Relaxed structures from a DFT study of a single Au adatom on Au(111) under 3% of biaxial compression

They can include metastable forms and reference structures, such as a clean host or a free molecule. Learned potentials proposed many of the starting structures, and made any amorphous part.

A clean slab (Au64), relaxed in r2SCAN+rVV10 with the first 32 atoms held:
64
Lattice="11.2506 0 0 5.6253 9.7433 0 0 0 22.6" pbc="T T F"
Au 1.406 0.812 2
Au 4.219 0.812 2
Au 7.032 0.812 2
Au 9.844 0.812 2
Au 2.813 3.248 2
Au 5.625 3.248 2
Au 8.438 3.248 2
Au 11.251 3.248 2
Au 4.219 5.684 2
Au 7.032 5.684 2
Au 9.844 5.684 2
Au 12.657 5.684 2
Au 5.625 8.119 2
Au 8.438 8.119 2
Au 11.251 8.119 2
Au 14.063 8.119 2
Au 2.813 1.624 4.367
Au 5.625 1.624 4.367
Au 8.438 1.624 4.367
Au 11.251 1.624 4.367
Au 4.219 4.06 4.367
Au 7.032 4.06 4.367
Au 9.844 4.06 4.367
Au 12.657 4.06 4.367
Au 5.625 6.495 4.367
Au 8.438 6.495 4.367
Au 11.251 6.495 4.367
Au 14.063 6.495 4.367
Au 7.032 8.931 4.367
Au 9.844 8.931 4.367
Au 12.657 8.931 4.367
Au 15.47 8.931 4.367
Au 0 0 6.837
Au 2.813 0 6.837
Au 5.625 0 6.837
Au 8.438 0 6.837
Au 1.406 2.436 6.837
Au 4.219 2.436 6.837
Au 7.032 2.436 6.837
Au 9.844 2.436 6.837
Au 2.813 4.872 6.837
Au 5.625 4.872 6.837
Au 8.438 4.872 6.837
Au 11.251 4.872 6.837
Au 4.219 7.308 6.837
Au 7.032 7.308 6.837
Au 9.844 7.308 6.837
Au 12.657 7.308 6.837
Au 1.406 0.812 9.37
Au 4.219 0.812 9.37
Au 7.032 0.812 9.37
Au 9.844 0.812 9.37
Au 2.813 3.248 9.37
Au 5.625 3.248 9.37
Au 8.438 3.248 9.37
Au 11.251 3.248 9.37
Au 4.219 5.684 9.37
Au 7.032 5.684 9.37
Au 9.844 5.684 9.37
Au 12.657 5.684 9.37
Au 5.625 8.119 9.37
Au 8.438 8.119 9.37
Au 11.251 8.119 9.37
Au 14.063 8.119 9.37

A clean slab (Au64), relaxed in PBEsol with the first 32 atoms held:
64
Lattice="11.2025 0 0 5.6013 9.7017 0 0 0 22.5035" pbc="T T F"
Au 1.4 0.808 1.992
Au 4.201 0.808 1.992
Au 7.002 0.808 1.992
Au 9.802 0.808 1.992
Au 2.801 3.234 1.992
Au 5.601 3.234 1.992
Au 8.402 3.234 1.992
Au 11.203 3.234 1.992
Au 4.201 5.659 1.992
Au 7.002 5.659 1.992
Au 9.802 5.659 1.992
Au 12.603 5.659 1.992
Au 5.601 8.085 1.992
Au 8.402 8.085 1.992
Au 11.203 8.085 1.992
Au 14.003 8.085 1.992
Au 2.801 1.617 4.349
Au 5.601 1.617 4.349
Au 8.402 1.617 4.349
Au 11.203 1.617 4.349
Au 4.201 4.042 4.349
Au 7.002 4.042 4.349
Au 9.802 4.042 4.349
Au 12.603 4.042 4.349
Au 5.601 6.468 4.349
Au 8.402 6.468 4.349
Au 11.203 6.468 4.349
Au 14.003 6.468 4.349
Au 7.002 8.893 4.349
Au 9.802 8.893 4.349
Au 12.603 8.893 4.349
Au 15.403 8.893 4.349
Au 0 0 6.784
Au 2.801 0 6.784
Au 5.601 0 6.784
Au 8.402 0 6.784
Au 1.4 2.425 6.784
Au 4.201 2.425 6.784
Au 7.002 2.425 6.784
Au 9.802 2.425 6.784
Au 2.801 4.851 6.784
Au 5.601 4.851 6.784
Au 8.402 4.851 6.784
Au 11.203 4.851 6.784
Au 4.201 7.276 6.784
Au 7.002 7.276 6.784
Au 9.802 7.276 6.784
Au 12.603 7.276 6.784
Au 1.4 0.808 9.272
Au 4.201 0.808 9.272
Au 7.002 0.808 9.272
Au 9.802 0.808 9.272
Au 2.801 3.234 9.272
Au 5.601 3.234 9.272
Au 8.402 3.234 9.272
Au 11.203 3.234 9.272
Au 4.201 5.659 9.272
Au 7.002 5.659 9.272
Au 9.802 5.659 9.272
Au 12.603 5.659 9.272
Au 5.601 8.085 9.272
Au 8.402 8.085 9.272
Au 11.203 8.085 9.272
Au 14.003 8.085 9.272

A clean slab (Au64), relaxed in RPBE with the first 32 atoms held:
64
Lattice="11.5181 0 0 5.7591 9.975 0 0 0 23.1374" pbc="T T F"
Au 1.44 0.831 2.048
Au 4.319 0.831 2.048
Au 7.199 0.831 2.048
Au 10.078 0.831 2.048
Au 2.88 3.325 2.048
Au 5.759 3.325 2.048
Au 8.639 3.325 2.048
Au 11.518 3.325 2.048
Au 4.319 5.819 2.048
Au 7.199 5.819 2.048
Au 10.078 5.819 2.048
Au 12.958 5.819 2.048
Au 5.759 8.312 2.048
Au 8.639 8.312 2.048
Au 11.518 8.312 2.048
Au 14.398 8.312 2.048
Au 2.88 1.663 4.471
Au 5.759 1.663 4.471
Au 8.639 1.663 4.471
Au 11.518 1.663 4.471
Au 4.319 4.156 4.471
Au 7.199 4.156 4.471
Au 10.078 4.156 4.471
Au 12.958 4.156 4.471
Au 5.759 6.65 4.471
Au 8.639 6.65 4.471
Au 11.518 6.65 4.471
Au 14.398 6.65 4.471
Au 7.199 9.144 4.471
Au 10.078 9.144 4.471
Au 12.958 9.144 4.471
Au 15.837 9.144 4.471
Au 0 0 6.997
Au 2.88 0 6.997
Au 5.759 0 6.997
Au 8.639 0 6.997
Au 1.44 2.494 6.997
Au 4.319 2.494 6.997
Au 7.199 2.494 6.997
Au 10.078 2.494 6.997
Au 2.88 4.988 6.997
Au 5.759 4.988 6.997
Au 8.639 4.988 6.997
Au 11.518 4.988 6.997
Au 4.319 7.481 6.997
Au 7.199 7.481 6.997
Au 10.078 7.481 6.997
Au 12.958 7.481 6.997
Au 1.44 0.831 9.605
Au 4.319 0.831 9.605
Au 7.199 0.831 9.605
Au 10.078 0.831 9.605
Au 2.88 3.325 9.605
Au 5.759 3.325 9.605
Au 8.639 3.325 9.605
Au 11.518 3.325 9.605
Au 4.319 5.819 9.605
Au 7.199 5.819 9.605
Au 10.078 5.819 9.605
Au 12.958 5.819 9.605
Au 5.759 8.312 9.605
Au 8.639 8.312 9.605
Au 11.518 8.312 9.605
Au 14.398 8.312 9.605
